Relaxed structures: Pna21 MgSiN2(010) on R-3m Sb2Te2Se(0001)

3 cells of MgSiN2(010) on 5 of Sb2Te2Se(0001), with [101] along [10-10]; the film is strained by +2.0% and −4.7% in the plane and +1.7% along its normal. The learned potential PET-MAD placed the film on the substrate, for up to three pairs of terminations. DFT then relaxed up to 6 Å on each side of the interface, with the rest of the substrate held and the rest of the film rigid, and the same atoms of each slab alone.

The interface (36 Mg, 72 N, 30 Sb, 15 Se, 36 Si and 30 Te atoms), relaxed in r2SCAN+rVV10:
219
Lattice="0 7.273 0 -10.4977 -3.6365 0 0 0 64" pbc="T T F"
Te -8.393 -0.001 7.763
Te -4.194 -0.001 7.763
Te -10.493 3.635 7.763
Te -6.294 3.635 7.763
Te -2.095 3.635 7.763
Sb -8.394 -2.423 9.487
Sb -10.494 1.214 9.487
Sb -6.295 1.213 9.487
Sb -2.096 1.214 9.487
Sb -4.195 4.85 9.487
Se -10.492 -1.21 11.283
Se -6.293 -1.21 11.283
Se -8.392 2.427 11.283
Se -4.193 2.427 11.283
Se -2.094 6.063 11.283
Sb -8.398 0 13.077
Sb -4.199 0 13.077
Sb 0 0 13.077
Sb -6.299 3.636 13.077
Sb -2.099 3.637 13.077
Te -8.398 -2.424 14.811
Te -6.299 1.212 14.811
Te -2.099 1.212 14.811
Te -4.199 4.849 14.811
Te 0 4.849 14.811
Te -6.299 -1.212 17.92
Te -8.398 2.424 17.92
Te -4.199 2.424 17.92
Te 0 2.424 17.92
Te -2.099 6.061 17.92
Sb -8.398 0 19.655
Sb -4.199 0 19.655
Sb 0 0 19.655
Sb -6.299 3.636 19.655
Sb -2.099 3.637 19.655
Se -8.398 -2.424 21.436
Se -6.299 1.212 21.436
Se -2.099 1.212 21.436
Se -4.199 4.849 21.436
Se 0 4.849 21.436
Sb -6.299 -1.212 23.217
Sb -8.398 2.424 23.217
Sb -4.199 2.424 23.217
Sb 0 2.424 23.217
Sb -2.099 6.061 23.217
Te -8.398 0 24.952
Te -4.199 0 24.952
Te 0 0 24.952
Te -6.299 3.636 24.952
Te -2.099 3.637 24.952
Te -8.398 -2.424 28.061
Te -6.299 1.212 28.061
Te -2.099 1.212 28.061
Te -4.199 4.849 28.061
Te 0 4.849 28.061
Sb -6.299 -1.212 29.795
Sb -8.398 2.424 29.795
Sb -4.199 2.424 29.795
Sb 0 2.424 29.795
Sb -2.099 6.061 29.795
Se -8.367 0.002 31.634
Se -4.239 0.036 31.595
Se -10.478 3.617 31.55
Se -6.319 3.599 31.577
Se -2.099 3.674 31.552
Sb -6.33 1.12 33.333
Sb -2.104 1.18 33.349
Sb -4.136 4.755 33.323
Sb -10.487 1.18 33.405
Sb -8.455 -2.501 33.468
Te -2.129 6.078 35.044
Te -6.287 -1.307 35.053
Te -4.137 2.384 35.072
Te -0.031 2.422 35.146
Te -8.435 2.375 35.176
N -8.703 -2.737 37.822
N -5.229 0.908 37.818
N -1.727 4.517 37.816
Mg -6.584 -0.632 37.949
Mg -3.096 3 37.95
Mg -10.054 3.005 37.966
Si -9.347 -1.31 38.305
N -8.482 0.123 38.261
N -1.464 0.104 38.261
Si -5.854 2.329 38.337
N -4.991 3.76 38.268
Si -2.339 5.951 38.327
N -7.073 2.289 39.502
N -0.064 2.28 39.481
N -3.562 5.923 39.489
Mg -4.299 0.527 39.613
Mg -7.787 4.177 39.621
Mg -0.793 4.156 39.614
Si -8.361 1.119 39.667
Si -1.355 1.118 39.66
Si -4.858 4.762 39.666
N -6.314 -1.609 39.841
N -9.822 2.015 39.842
N -2.819 2.014 39.833
N -8.075 0.185 41.11
N -1.072 0.19 41.108
N -4.57 3.825 41.108
Mg -9.586 -1.278 41.338
Si -6.58 -0.681 41.29
Mg -6.082 2.363 41.346
Si -10.079 2.953 41.288
Si -3.08 2.95 41.283
Mg -2.581 5.997 41.343
N -5.279 0.472 41.488
N -8.778 4.106 41.487
N -1.777 4.103 41.484
N -6.724 -1.663 42.724
N -10.226 1.974 42.723
N -3.225 1.974 42.721
Si -4.329 0.624 42.929
Mg -8.374 1.12 42.941
Mg -1.373 1.12 42.941
Si -7.828 4.261 42.929
Si -0.83 4.259 42.929
Mg -4.872 4.756 42.941
N -3.505 -0.895 43.138
N -7.004 2.742 43.138
N -0.005 2.742 43.138
N -8.753 -2.714 44.379
N -5.254 0.923 44.379
N -1.755 4.559 44.379
Si -9.579 -1.197 44.581
Mg -6.62 -0.702 44.582
Si -6.08 2.439 44.581
Mg -10.12 2.935 44.582
Mg -3.121 2.935 44.582
Si -2.581 6.076 44.581
N -8.48 0.152 44.786
N -1.482 0.152 44.786
N -4.981 3.788 44.786
N -7.039 2.291 46.016
N -0.04 2.291 46.016
N -3.54 5.927 46.016
Mg -4.342 0.554 46.208
Si -8.33 1.13 46.218
Si -1.331 1.13 46.218
Mg -7.841 4.191 46.208
Mg -0.843 4.191 46.208
Si -4.83 4.767 46.218
N -6.308 -1.629 46.416
N -9.807 2.007 46.416
N -2.809 2.007 46.416
N -8.059 0.187 47.655
N -1.061 0.187 47.655
N -4.56 3.824 47.655
Mg -9.591 -1.265 47.863
Si -6.581 -0.688 47.855
Mg -6.091 2.371 47.863
Si -10.08 2.948 47.855
Si -3.082 2.948 47.855
Mg -2.592 6.008 47.863
N -5.291 0.473 48.054
N -8.79 4.109 48.054
N -1.792 4.109 48.054
N -6.73 -1.667 49.286
N -10.229 1.97 49.286
N -3.231 1.97 49.286
Si -4.331 0.621 49.488
Mg -8.37 1.115 49.489
Mg -1.372 1.115 49.489
Si -7.83 4.258 49.488
Si -0.832 4.258 49.488
Mg -4.871 4.752 49.489
N -3.505 -0.895 49.692
N -7.004 2.742 49.692
N -0.005 2.742 49.692
N -8.753 -2.714 50.932
N -5.254 0.923 50.932
N -1.755 4.559 50.932
Si -9.579 -1.197 51.135
Mg -6.62 -0.702 51.136
Si -6.08 2.439 51.135
Mg -10.12 2.935 51.136
Mg -3.121 2.935 51.136
Si -2.581 6.076 51.135
N -8.477 0.152 51.342
N -1.479 0.152 51.342
N -4.978 3.788 51.342
N -7.03 2.283 52.575
N -0.031 2.283 52.575
N -3.53 5.92 52.575
Mg -4.335 0.54 52.722
Mg -7.834 4.177 52.722
Mg -0.836 4.177 52.722
Si -8.33 1.132 52.775
Si -1.332 1.133 52.775
Si -4.831 4.769 52.775
N -6.322 -1.635 52.956
N -9.821 2.002 52.956
N -2.823 2.001 52.956
N -8.067 0.2 54.22
N -1.069 0.2 54.22
N -4.568 3.836 54.22
Si -6.61 -0.7 54.397
Si -10.11 2.937 54.397
Si -3.111 2.937 54.397
Mg -9.542 -1.292 54.455
Mg -6.043 2.344 54.455
Mg -2.543 5.981 54.455
N -5.321 0.463 54.57
N -8.82 4.1 54.57
N -1.821 4.1 54.57
Si -4.097 0.493 55.734
Si -7.596 4.13 55.734
Si -0.598 4.13 55.734
N -6.741 -1.705 55.797
N -10.24 1.932 55.797
N -3.242 1.932 55.797
Mg -8.341 1.206 56.079
Mg -1.342 1.206 56.079
Mg -4.842 4.843 56.079
N -10.481 -0.925 56.254
N -3.483 -0.925 56.254
N -6.982 2.711 56.254

The strained slab of Pna21 MgSiN2(010) alone (36 Mg, 72 N and 36 Si atoms), relaxed in r2SCAN+rVV10:
144
Lattice="0 7.273 0 -10.4977 -3.6365 0 0 0 32" pbc="T T F"
N -8.724 -2.738 6.771
N -5.225 0.899 6.771
N -1.725 4.535 6.771
Mg -6.585 -0.61 6.945
Mg -10.084 3.027 6.944
Mg -3.085 3.027 6.944
N -8.484 0.121 7.228
N -1.485 0.121 7.229
N -4.984 3.757 7.229
Si -9.342 -1.316 7.288
Si -5.843 2.321 7.288
Si -2.344 5.957 7.288
N -7.066 2.288 8.457
N -0.068 2.288 8.457
N -3.567 5.925 8.457
Mg -4.293 0.532 8.57
Si -8.358 1.124 8.629
Si -1.36 1.124 8.629
Mg -7.792 4.169 8.57
Mg -0.794 4.168 8.57
Si -4.859 4.761 8.629
N -6.32 -1.614 8.807
N -9.819 2.023 8.807
N -2.821 2.023 8.807
N -8.072 0.192 10.076
N -1.074 0.192 10.076
N -4.573 3.828 10.076
Mg -9.584 -1.272 10.304
Si -6.58 -0.678 10.254
Mg -6.085 2.364 10.304
Si -10.08 2.958 10.254
Si -3.081 2.958 10.254
Mg -2.586 6.001 10.304
N -5.277 0.474 10.451
N -8.777 4.11 10.451
N -1.778 4.11 10.451
N -6.725 -1.658 11.69
N -10.224 1.979 11.69
N -3.226 1.979 11.69
Si -4.329 0.628 11.892
Mg -8.372 1.125 11.905
Mg -1.374 1.125 11.905
Si -7.828 4.265 11.892
Si -0.83 4.265 11.892
Mg -4.873 4.761 11.905
N -3.504 -0.89 12.102
N -7.004 2.746 12.102
N -0.005 2.746 12.102
N -8.753 -2.709 13.343
N -5.254 0.927 13.343
N -1.755 4.564 13.343
Si -9.579 -1.193 13.546
Mg -6.62 -0.697 13.546
Si -6.08 2.444 13.546
Mg -10.119 2.939 13.546
Mg -3.121 2.939 13.546
Si -2.58 6.08 13.546
N -8.48 0.156 13.751
N -1.481 0.156 13.751
N -4.981 3.793 13.751
N -7.039 2.295 14.98
N -0.04 2.295 14.98
N -3.539 5.932 14.98
Mg -4.341 0.559 15.172
Si -8.329 1.135 15.182
Si -1.331 1.135 15.182
Mg -7.841 4.195 15.172
Mg -0.842 4.195 15.172
Si -4.83 4.771 15.182
N -6.308 -1.625 15.381
N -9.807 2.012 15.381
N -2.809 2.012 15.381
N -8.059 0.192 16.619
N -1.061 0.192 16.619
N -4.56 3.828 16.619
Mg -9.59 -1.261 16.827
Si -6.581 -0.684 16.819
Mg -6.091 2.376 16.827
Si -10.08 2.953 16.819
Si -3.082 2.953 16.819
Mg -2.592 6.012 16.827
N -5.291 0.477 17.018
N -8.79 4.114 17.018
N -1.792 4.114 17.018
N -6.73 -1.662 18.251
N -10.229 1.974 18.251
N -3.231 1.974 18.251
Si -4.331 0.626 18.453
Mg -8.37 1.119 18.454
Mg -1.372 1.119 18.454
Si -7.83 4.262 18.453
Si -0.832 4.262 18.453
Mg -4.871 4.756 18.454
N -3.504 -0.89 18.656
N -7.004 2.746 18.656
N -0.005 2.746 18.656
N -8.753 -2.709 19.897
N -5.254 0.927 19.897
N -1.755 4.564 19.897
Si -9.579 -1.193 20.099
Mg -6.62 -0.697 20.1
Si -6.08 2.444 20.099
Mg -10.119 2.939 20.1
Mg -3.121 2.939 20.1
Si -2.58 6.08 20.099
N -8.477 0.156 20.306
N -1.479 0.156 20.306
N -4.978 3.793 20.306
N -7.029 2.288 21.54
N -0.031 2.288 21.54
N -3.53 5.924 21.54
Mg -4.335 0.545 21.687
Si -8.33 1.137 21.739
Si -1.331 1.137 21.739
Mg -7.834 4.181 21.687
Mg -0.836 4.181 21.687
Si -4.831 4.774 21.739
N -6.322 -1.631 21.921
N -9.821 2.006 21.921
N -2.822 2.006 21.921
N -8.067 0.204 23.185
N -1.069 0.204 23.185
N -4.568 3.841 23.185
Mg -9.542 -1.288 23.419
Si -6.61 -0.695 23.361
Mg -6.042 2.349 23.419
Si -10.11 2.941 23.361
Si -3.111 2.941 23.361
Mg -2.543 5.985 23.419
N -5.321 0.468 23.535
N -8.82 4.104 23.535
N -1.821 4.104 23.535
Si -4.097 0.498 24.698
Si -7.596 4.134 24.698
Si -0.597 4.134 24.698
N -6.741 -1.7 24.761
N -10.24 1.936 24.761
N -3.241 1.936 24.761
Mg -8.341 1.211 25.044
Mg -1.342 1.21 25.044
Mg -4.841 4.847 25.044
N -10.481 -0.921 25.218
N -3.483 -0.921 25.218
N -6.982 2.716 25.218

The interface (36 Mg, 72 N, 30 Sb, 15 Se, 36 Si and 30 Te atoms), relaxed in r2SCAN+rVV10:
219
Lattice="0 7.273 0 -10.4977 -3.6365 0 0 0 61.44" pbc="T T F"
Te -8.393 -0.001 6.525
Te -4.194 -0.001 6.525
Te -10.493 3.635 6.525
Te -6.294 3.635 6.525
Te -2.095 3.635 6.525
Sb -8.394 -2.423 8.249
Sb -10.494 1.214 8.249
Sb -6.295 1.213 8.249
Sb -2.096 1.214 8.249
Sb -4.195 4.85 8.249
Se -10.492 -1.21 10.045
Se -6.293 -1.21 10.045
Se -8.392 2.427 10.045
Se -4.193 2.427 10.045
Se -2.094 6.063 10.045
Sb -8.398 0 11.839
Sb -4.199 0 11.839
Sb 0 0 11.839
Sb -6.299 3.636 11.839
Sb -2.099 3.637 11.839
Te -8.398 -2.424 13.573
Te -6.299 1.212 13.573
Te -2.099 1.212 13.573
Te -4.199 4.849 13.573
Te 0 4.849 13.573
Te -6.299 -1.212 16.682
Te -8.398 2.424 16.682
Te -4.199 2.424 16.682
Te 0 2.424 16.682
Te -2.099 6.061 16.682
Sb -8.398 0 18.416
Sb -4.199 0 18.416
Sb 0 0 18.416
Sb -6.299 3.636 18.416
Sb -2.099 3.637 18.416
Se -8.398 -2.424 20.198
Se -6.299 1.212 20.198
Se -2.099 1.212 20.198
Se -4.199 4.849 20.198
Se 0 4.849 20.198
Sb -6.299 -1.212 21.979
Sb -8.398 2.424 21.979
Sb -4.199 2.424 21.979
Sb 0 2.424 21.979
Sb -2.099 6.061 21.979
Te -8.398 0 23.713
Te -4.199 0 23.713
Te 0 0 23.713
Te -6.299 3.636 23.713
Te -2.099 3.637 23.713
Te -8.398 -2.424 26.823
Te -6.299 1.212 26.823
Te -2.099 1.212 26.823
Te -4.199 4.849 26.823
Te 0 4.849 26.823
Sb -6.299 -1.212 28.557
Sb -8.398 2.424 28.557
Sb -4.199 2.424 28.557
Sb 0 2.424 28.557
Sb -2.099 6.061 28.557
Se -8.405 -0.011 30.299
Se -4.197 -0.031 30.335
Se -2.095 3.621 30.324
Se -10.471 -3.571 30.373
Se -6.313 3.649 30.371
Sb -8.368 -2.492 32.047
Sb -2.11 1.132 32.149
Sb -0.062 4.757 32.053
Sb -6.253 1.14 32.206
Sb -4.245 4.802 32.223
Te -8.427 2.398 33.764
Te -0.018 2.417 33.782
Te -4.232 2.372 33.933
Te -2.057 6.003 33.867
Te -6.248 -1.22 33.955
N -0.019 0.718 36.546
N -3.518 4.384 36.544
N -7.011 0.714 36.552
Mg -4.355 -1.02 36.652
Mg -7.836 2.602 36.658
Mg -0.833 2.603 36.68
N -2.877 0.396 36.94
N -6.37 4.025 36.942
Si -8.294 -0.185 37.034
Si -1.303 -0.199 36.99
N -9.867 0.391 36.956
Si -4.792 3.449 36.992
N -8.091 -1.418 38.184
N -4.585 2.235 38.168
N -1.093 5.865 38.173
Mg -9.574 -2.843 38.347
Mg -2.575 4.443 38.346
Si -6.595 -2.274 38.362
Mg -6.062 0.804 38.352
Si -10.098 1.371 38.366
Si -3.097 1.37 38.359
N -5.303 -1.115 38.553
N -8.8 2.522 38.555
N -1.804 2.526 38.555
N -10.246 0.399 39.809
N -3.25 0.399 39.802
N -6.74 4.029 39.805
Si -4.345 -0.964 39.991
Mg -8.386 -0.46 40.036
Mg -1.39 -0.459 40.03
Si -7.841 2.672 39.993
Si -0.846 2.674 39.994
Mg -4.881 3.177 40.031
N -7.01 1.155 40.197
N -0.015 1.156 40.197
N -3.511 4.794 40.197
N -5.269 -0.666 41.44
N -8.768 2.971 41.441
N -1.772 2.97 41.441
Si -9.594 -2.783 41.646
Si -6.093 0.853 41.647
Si -2.595 4.49 41.647
Mg -6.635 -2.285 41.653
Mg -10.134 1.355 41.655
Mg -3.136 1.353 41.654
N -8.493 -1.434 41.855
N -4.994 2.202 41.855
N -1.494 5.839 41.855
N -7.052 0.705 43.084
N -0.053 0.705 43.084
N -3.552 4.341 43.084
Mg -4.354 -1.032 43.277
Si -8.342 -0.456 43.286
Si -1.344 -0.456 43.286
Mg -7.854 2.605 43.277
Mg -0.855 2.605 43.277
Si -4.843 3.181 43.286
N -9.82 0.421 43.485
N -2.822 0.421 43.485
N -6.321 4.058 43.485
N -8.072 -1.398 44.724
N -4.573 2.238 44.724
N -1.074 5.874 44.724
Mg -9.603 -2.851 44.931
Si -6.594 -2.274 44.923
Mg -6.104 0.785 44.931
Si -10.093 1.362 44.923
Si -3.095 1.362 44.923
Mg -2.605 4.422 44.931
N -5.304 -1.113 45.123
N -8.803 2.523 45.123
N -1.805 2.523 45.123
N -10.242 0.384 46.355
N -3.244 0.384 46.355
N -6.743 4.02 46.355
Si -4.344 -0.965 46.557
Mg -8.383 -0.471 46.558
Mg -1.385 -0.471 46.558
Si -7.843 2.672 46.557
Si -0.845 2.672 46.557
Mg -4.884 3.166 46.558
N -7.017 1.156 46.761
N -0.018 1.156 46.761
N -3.517 4.792 46.761
N -5.267 -0.663 48.001
N -8.766 2.973 48.001
N -1.768 2.973 48.001
Si -9.592 -2.783 48.204
Mg -6.633 -2.288 48.204
Si -6.093 0.853 48.204
Mg -10.132 1.349 48.204
Mg -3.134 1.349 48.204
Si -2.593 4.49 48.204
N -8.493 -1.434 48.409
N -4.994 2.202 48.409
N -1.494 5.839 48.409
N -7.052 0.705 49.638
N -0.053 0.705 49.638
N -3.552 4.341 49.638
Mg -4.354 -1.032 49.831
Si -8.342 -0.456 49.84
Si -1.344 -0.456 49.84
Mg -7.854 2.605 49.831
Mg -0.855 2.605 49.831
Si -4.843 3.181 49.84
N -9.824 0.418 50.041
N -2.825 0.418 50.041
N -6.325 4.054 50.041
N -8.072 -1.398 51.28
N -4.572 2.238 51.28
N -1.073 5.875 51.28
Mg -9.602 -2.85 51.453
Si -6.589 -2.272 51.48
Mg -6.103 0.787 51.453
Si -10.088 1.364 51.48
Si -3.089 1.364 51.48
Mg -2.604 4.423 51.453
N -5.289 -1.112 51.666
N -8.789 2.525 51.666
N -1.79 2.525 51.666
N -10.224 0.382 52.914
N -3.225 0.382 52.914
N -6.725 4.018 52.914
Si -4.34 -0.955 53.111
Mg -8.355 -0.449 53.141
Mg -1.356 -0.449 53.141
Si -7.839 2.682 53.111
Si -0.84 2.682 53.111
Mg -4.856 3.188 53.141
N -7.042 1.15 53.296
N -0.044 1.15 53.296
N -3.543 4.787 53.296
Si -9.324 -2.721 54.457
N -5.298 -0.681 54.527
Si -5.824 0.915 54.457
N -8.798 2.955 54.527
N -1.799 2.955 54.527
Si -2.325 4.552 54.457
Mg -6.601 -2.231 54.79
Mg -10.1 1.405 54.79
Mg -3.102 1.405 54.79
N -8.443 -1.433 54.937
N -4.943 2.203 54.937
N -1.444 5.839 54.937

The strained slab of Pna21 MgSiN2(010) alone (36 Mg, 72 N and 36 Si atoms), relaxed in r2SCAN+rVV10:
144
Lattice="0 7.273 0 -10.4977 -3.6365 0 0 0 32" pbc="T T F"
N -7.013 0.734 6.79
N -0.014 0.734 6.79
N -3.514 4.37 6.79
Mg -4.323 -1.036 6.931
Mg -7.822 2.6 6.931
Mg -0.824 2.6 6.931
N -9.869 0.391 7.198
N -2.87 0.391 7.197
N -6.37 4.028 7.198
Si -8.287 -0.174 7.268
Si -1.288 -0.174 7.268
Si -4.788 3.463 7.268
N -8.085 -1.401 8.432
N -4.585 2.235 8.433
N -1.086 5.872 8.432
Mg -9.564 -2.833 8.594
Si -6.596 -2.267 8.614
Mg -6.065 0.803 8.594
Si -10.095 1.369 8.614
Si -3.097 1.369 8.613
Mg -2.566 4.44 8.594
N -5.299 -1.113 8.809
N -8.798 2.523 8.809
N -1.8 2.523 8.809
N -10.242 0.399 10.06
N -3.244 0.399 10.06
N -6.743 4.035 10.06
Si -4.34 -0.962 10.247
Si -7.84 2.674 10.247
Si -0.841 2.675 10.247
Mg -8.382 -0.457 10.286
Mg -1.384 -0.457 10.286
Mg -4.883 3.18 10.286
N -7.007 1.158 10.451
N -0.009 1.158 10.451
N -3.508 4.795 10.451
N -5.266 -0.665 11.696
N -8.765 2.971 11.696
N -1.767 2.971 11.696
Si -9.589 -2.782 11.899
Mg -6.632 -2.281 11.906
Si -6.09 0.854 11.899
Mg -10.131 1.355 11.906
Mg -3.133 1.355 11.906
Si -2.591 4.491 11.899
N -8.489 -1.433 12.108
N -4.99 2.204 12.108
N -1.491 5.84 12.108
N -7.048 0.707 13.337
N -0.05 0.707 13.337
N -3.549 4.343 13.337
Mg -4.351 -1.03 13.53
Si -8.339 -0.454 13.539
Si -1.341 -0.454 13.539
Mg -7.85 2.606 13.53
Mg -0.852 2.606 13.53
Si -4.84 3.183 13.539
N -9.817 0.423 13.738
N -2.818 0.423 13.738
N -6.317 4.059 13.738
N -8.069 -1.397 14.976
N -4.57 2.24 14.976
N -1.07 5.876 14.976
Mg -9.6 -2.849 15.184
Si -6.59 -2.273 15.176
Mg -6.101 0.787 15.184
Si -10.09 1.364 15.176
Si -3.091 1.364 15.176
Mg -2.602 4.423 15.184
N -5.3 -1.112 15.376
N -8.8 2.525 15.376
N -1.801 2.525 15.376
N -10.239 0.385 16.608
N -3.24 0.385 16.608
N -6.739 4.022 16.608
Si -4.341 -0.963 16.81
Mg -8.38 -0.469 16.811
Mg -1.381 -0.469 16.811
Si -7.84 2.673 16.81
Si -0.841 2.673 16.81
Mg -4.88 3.167 16.811
N -7.013 1.157 17.013
N -0.015 1.157 17.013
N -3.514 4.794 17.013
N -5.263 -0.662 18.254
N -8.763 2.975 18.254
N -1.764 2.975 18.254
Si -9.588 -2.781 18.456
Mg -6.63 -2.286 18.457
Si -6.089 0.855 18.456
Mg -10.129 1.35 18.457
Mg -3.13 1.35 18.457
Si -2.59 4.491 18.456
N -8.489 -1.433 18.662
N -4.99 2.204 18.662
N -1.491 5.84 18.662
N -7.048 0.707 19.891
N -0.05 0.707 19.891
N -3.549 4.343 19.891
Mg -4.351 -1.03 20.083
Si -8.339 -0.454 20.093
Si -1.341 -0.454 20.093
Mg -7.85 2.606 20.083
Mg -0.852 2.606 20.083
Si -4.84 3.183 20.093
N -9.82 0.419 20.294
N -2.822 0.419 20.294
N -6.321 4.056 20.294
N -8.068 -1.397 21.533
N -4.569 2.24 21.533
N -1.07 5.876 21.533
Mg -9.599 -2.848 21.705
Si -6.585 -2.271 21.732
Mg -6.099 0.788 21.705
Si -10.085 1.366 21.732
Si -3.086 1.366 21.732
Mg -2.6 4.425 21.705
N -5.286 -1.11 21.918
N -8.785 2.526 21.918
N -1.787 2.526 21.918
N -10.22 0.383 23.167
N -3.222 0.383 23.167
N -6.721 4.02 23.167
Si -4.336 -0.953 23.364
Mg -8.351 -0.447 23.394
Mg -1.353 -0.447 23.394
Si -7.835 2.683 23.364
Si -0.837 2.683 23.364
Mg -4.852 3.189 23.394
N -7.039 1.152 23.549
N -0.04 1.152 23.549
N -3.539 4.788 23.549
Si -9.32 -2.72 24.709
Si -5.821 0.917 24.709
Si -2.322 4.553 24.709
N -5.295 -0.68 24.78
N -8.794 2.957 24.78
N -1.796 2.957 24.78
Mg -6.598 -2.229 25.043
Mg -10.097 1.407 25.043
Mg -3.098 1.407 25.043
N -8.439 -1.432 25.19
N -4.94 2.204 25.19
N -1.441 5.841 25.19
